Relaxed structures: P-3m1 Pr2O2S(0001) on F-43m InP(111)B

4 cells of Pr2O2S(0001) on 4 of InP(111)B, with [1-210] along [10-1]; the film is strained by +4.1% and +4.1% in the plane and −3.7% along its normal. The learned potential PET-MAD placed the film on the substrate, for up to three pairs of terminations. DFT then relaxed up to 6 Å on each side of the interface, with the rest of the substrate held and the rest of the film rigid, and the same atoms of each slab alone.

The interface (28 In, 24 O, 28 P, 24 Pr and 12 S atoms), relaxed in r2SCAN+rVV10:
116
Lattice="8.3241 0 0 -4.162 7.2089 0 0 0 56" pbc="T T F"
In 4.173 2.575 7.066
In -2.222 5.916 7.065
In 2.248 5.921 7.064
P 0.015 0.289 7.182
P -1.818 3.456 7.181
P 1.844 3.461 7.178
P 0.013 7.205 7.25
In 0.009 0.018 9.77
In -2.058 3.595 9.77
In 2.071 3.595 9.767
In 0.01 7.208 9.86
P 4.169 4.805 10.639
P 2.083 1.206 10.658
P 6.259 1.204 10.658
P 0.007 4.796 10.658
In 2.081 1.202 13.198
In 6.243 1.202 13.198
In 0 4.806 13.198
In 4.162 4.806 13.198
P 0 2.403 14.048
P 4.162 2.403 14.048
P -2.081 6.007 14.048
P 2.081 6.007 14.048
In 0 2.403 16.596
In 4.162 2.403 16.596
In -2.081 6.007 16.596
In 2.081 6.007 16.596
P 0 0 17.446
P 4.162 0 17.446
P -2.081 3.604 17.446
P 2.081 3.604 17.446
In 0 0 19.995
In 4.162 0 19.995
In -2.081 3.604 19.995
In 2.081 3.604 19.995
P 2.081 1.202 20.844
P 6.243 1.202 20.844
P 0 4.806 20.844
P 4.162 4.806 20.844
In 2.081 1.202 23.393
In 6.243 1.202 23.393
In 0 4.806 23.393
In 4.162 4.806 23.393
P 0.001 2.396 24.198
P -2.087 6.011 24.193
P 2.088 6.01 24.198
P 4.162 2.403 24.375
In -0.01 2.249 26.723
In -2.224 6.088 26.715
In 2.208 6.091 26.723
In 4.141 2.413 27
P -2.02 3.646 27.684
P 1.992 3.655 27.707
P -0.007 7.133 27.685
P 8.321 0.001 27.879
In -0.026 4.819 28.742
O 2.118 1.239 30.714
O 6.175 1.237 30.717
O 4.146 4.75 30.714
O -0.02 4.814 30.756
Pr 8.308 0.006 31.094
Pr 4.146 0.138 31.215
Pr 2.177 3.546 31.213
Pr 6.113 3.545 31.214
S -0.015 2.401 33.044
S -2.103 6.017 33.044
S 2.072 6.016 33.044
S 4.146 2.409 33.092
Pr 2.052 1.198 34.913
Pr 6.242 1.198 34.913
Pr -0.015 4.811 34.898
Pr 4.147 4.827 34.913
O 4.147 0.005 35.502
O 8.309 0.005 35.502
O 2.066 3.61 35.502
O 6.228 3.61 35.502
O 2.066 1.207 37.239
O 6.228 1.207 37.239
O -0.015 4.811 37.239
O 4.147 4.811 37.239
Pr 4.148 0.006 37.824
Pr 8.31 0.006 37.824
Pr 2.067 3.61 37.824
Pr 6.229 3.61 37.824
S -0.014 2.408 39.675
S 4.148 2.408 39.675
S -2.095 6.012 39.675
S 2.067 6.012 39.675
Pr 2.066 1.207 41.527
Pr 6.228 1.207 41.527
Pr -0.015 4.811 41.527
Pr 4.147 4.811 41.527
O 4.147 0.005 42.112
O 8.309 0.005 42.112
O 2.066 3.61 42.112
O 6.228 3.61 42.112
O 2.066 1.207 43.849
O 6.228 1.207 43.849
O -0.015 4.811 43.849
O 4.147 4.811 43.849
Pr 2.066 3.601 44.463
Pr 6.228 3.601 44.463
Pr -0.015 7.205 44.463
Pr 4.147 7.205 44.463
S -0.017 2.402 46.38
S 4.145 2.402 46.38
S -2.099 6.006 46.38
S 2.064 6.006 46.38
Pr 2.066 1.198 48.303
Pr 6.228 1.198 48.303
Pr -0.015 4.803 48.303
Pr 4.147 4.803 48.303
O 2.067 3.601 48.831
O 6.229 3.601 48.831
O -0.014 7.206 48.831
O 4.148 7.206 48.831

The strained slab of P-3m1 Pr2O2S(0001) alone (24 O, 24 Pr and 12 S atoms), relaxed in r2SCAN+rVV10:
60
Lattice="8.3241 0 0 -4.162 7.2089 0 0 0 32" pbc="T T F"
O 2.079 1.199 6.966
O 6.241 1.199 6.966
O -0.002 4.803 6.966
O 4.16 4.803 6.966
Pr 2.077 3.601 7.501
Pr 6.24 3.601 7.501
Pr -0.004 7.205 7.501
Pr 4.158 7.205 7.501
S -0.002 2.4 9.377
S 4.16 2.4 9.377
S -2.083 6.005 9.377
S 2.079 6.005 9.377
Pr 2.08 1.198 11.234
Pr 6.242 1.198 11.234
Pr -0.001 4.803 11.234
Pr 4.161 4.803 11.234
O 2.079 3.602 11.827
O 6.241 3.602 11.827
O -0.002 7.206 11.827
O 4.16 7.206 11.827
O 2.079 1.199 13.564
O 6.241 1.199 13.564
O -0.002 4.803 13.564
O 4.16 4.803 13.564
Pr 2.08 3.602 14.149
Pr 6.242 3.602 14.149
Pr -0.001 7.207 14.149
Pr 4.161 7.207 14.149
S -0.001 2.4 16
S 4.161 2.4 16
S -2.082 6.004 16
S 2.08 6.004 16
Pr 2.079 1.199 17.851
Pr 6.241 1.199 17.851
Pr -0.002 4.803 17.851
Pr 4.16 4.803 17.851
O 2.079 3.602 18.437
O 6.241 3.602 18.437
O -0.002 7.206 18.437
O 4.16 7.206 18.437
O 2.079 1.199 20.174
O 6.241 1.199 20.174
O -0.002 4.803 20.174
O 4.16 4.803 20.174
Pr 2.079 3.593 20.788
Pr 6.241 3.593 20.788
Pr -0.002 7.197 20.788
Pr 4.16 7.197 20.788
S -0.004 2.394 22.705
S 4.158 2.394 22.705
S -2.085 5.998 22.705
S 2.077 5.998 22.705
Pr 2.079 1.19 24.628
Pr 6.241 1.19 24.628
Pr -0.002 4.795 24.628
Pr 4.16 4.795 24.628
O 2.08 3.593 25.156
O 6.242 3.593 25.156
O -0.001 7.198 25.156
O 4.161 7.198 25.156

The interface (28 In, 24 O, 28 P, 24 Pr and 12 S atoms), relaxed in r2SCAN+rVV10:
116
Lattice="8.3241 0 0 -4.162 7.2089 0 0 0 56" pbc="T T F"
P -2.079 6.01 6.627
In -2.077 3.839 8.195
In -3.952 7.098 8.201
In -0.203 7.091 8.202
P 6.247 1.202 8.784
In 2.088 3.614 9.086
P 2.087 1.191 9.375
P -0.014 4.817 9.375
P 4.189 4.822 9.376
In 6.242 1.203 11.564
In 2.081 1.203 11.901
In 0.002 4.806 11.9
In 4.161 4.806 11.902
P 0 2.403 12.661
P 4.162 2.403 12.661
P -2.081 6.007 12.661
P 2.081 6.007 12.661
In 0 2.403 15.21
In 4.162 2.403 15.21
In -2.081 6.007 15.21
In 2.081 6.007 15.21
P 0 0 16.059
P 4.162 0 16.059
P -2.081 3.604 16.059
P 2.081 3.604 16.059
In 0 0 18.608
In 4.162 0 18.608
In -2.081 3.604 18.608
In 2.081 3.604 18.608
P 2.081 1.202 19.457
P 6.243 1.202 19.457
P 0 4.806 19.457
P 4.162 4.806 19.457
In 2.081 1.202 22.006
In 6.243 1.202 22.006
In 0 4.806 22.006
In 4.162 4.806 22.006
P 0 2.403 22.856
P 4.162 2.403 22.856
P -2.081 6.007 22.856
P 2.081 6.007 22.856
In -0.005 2.461 25.389
In -2.043 5.985 25.387
In 2.027 5.979 25.39
In 4.143 2.413 25.465
P 8.317 0.002 26.102
P -2.077 3.614 26.313
P 2.052 3.618 26.336
P -0.006 7.198 26.313
In -4.065 7.156 28.584
In -1.648 3.806 28.861
In 1.558 3.909 28.88
In 0.028 6.721 28.861
P 6.285 1.163 29.407
P 2.176 1.27 29.386
P 4.159 4.694 29.386
O 2.07 1.2 31.087
O 6.227 1.206 31.103
O 4.154 4.81 31.087
Pr 4.143 2.41 31.575
Pr -0.016 2.542 31.609
Pr -1.979 5.943 31.609
Pr 1.947 5.946 31.608
O -0.01 4.807 31.765
S 8.315 0.001 33.376
S 4.148 0.124 33.442
S 2.173 3.547 33.438
S 6.125 3.547 33.443
Pr 2.07 1.204 35.282
Pr 6.23 1.204 35.283
Pr -0.013 4.809 35.264
Pr 4.151 4.807 35.282
O -0.012 2.405 35.868
O 4.15 2.405 35.868
O -2.093 6.01 35.868
O 2.069 6.01 35.868
O 2.069 1.204 37.605
O 6.231 1.204 37.605
O -0.012 4.809 37.605
O 4.15 4.809 37.605
Pr -0.012 2.405 38.19
Pr 4.151 2.405 38.19
Pr -2.092 6.009 38.19
Pr 2.07 6.009 38.19
S 4.15 0.002 40.041
S 8.312 0.002 40.041
S 2.069 3.606 40.041
S 6.231 3.606 40.041
Pr 2.069 1.204 41.893
Pr 6.231 1.204 41.893
Pr -0.012 4.808 41.893
Pr 4.15 4.808 41.893
O -0.012 2.405 42.478
O 4.15 2.405 42.478
O -2.093 6.01 42.478
O 2.069 6.01 42.478
O 2.069 1.204 44.216
O 6.231 1.204 44.216
O -0.012 4.809 44.216
O 4.15 4.809 44.216
Pr -0.02 2.401 44.829
Pr 4.142 2.401 44.829
Pr -2.101 6.005 44.829
Pr 2.061 6.005 44.829
S 4.143 0.001 46.746
S 8.305 0.001 46.746
S 2.062 3.606 46.746
S 6.224 3.606 46.746
Pr 2.061 1.2 48.669
Pr 6.223 1.2 48.669
Pr -0.02 4.804 48.669
Pr 4.142 4.804 48.669
O -0.019 2.401 49.197
O 4.143 2.401 49.197
O -2.1 6.005 49.197
O 2.062 6.005 49.197
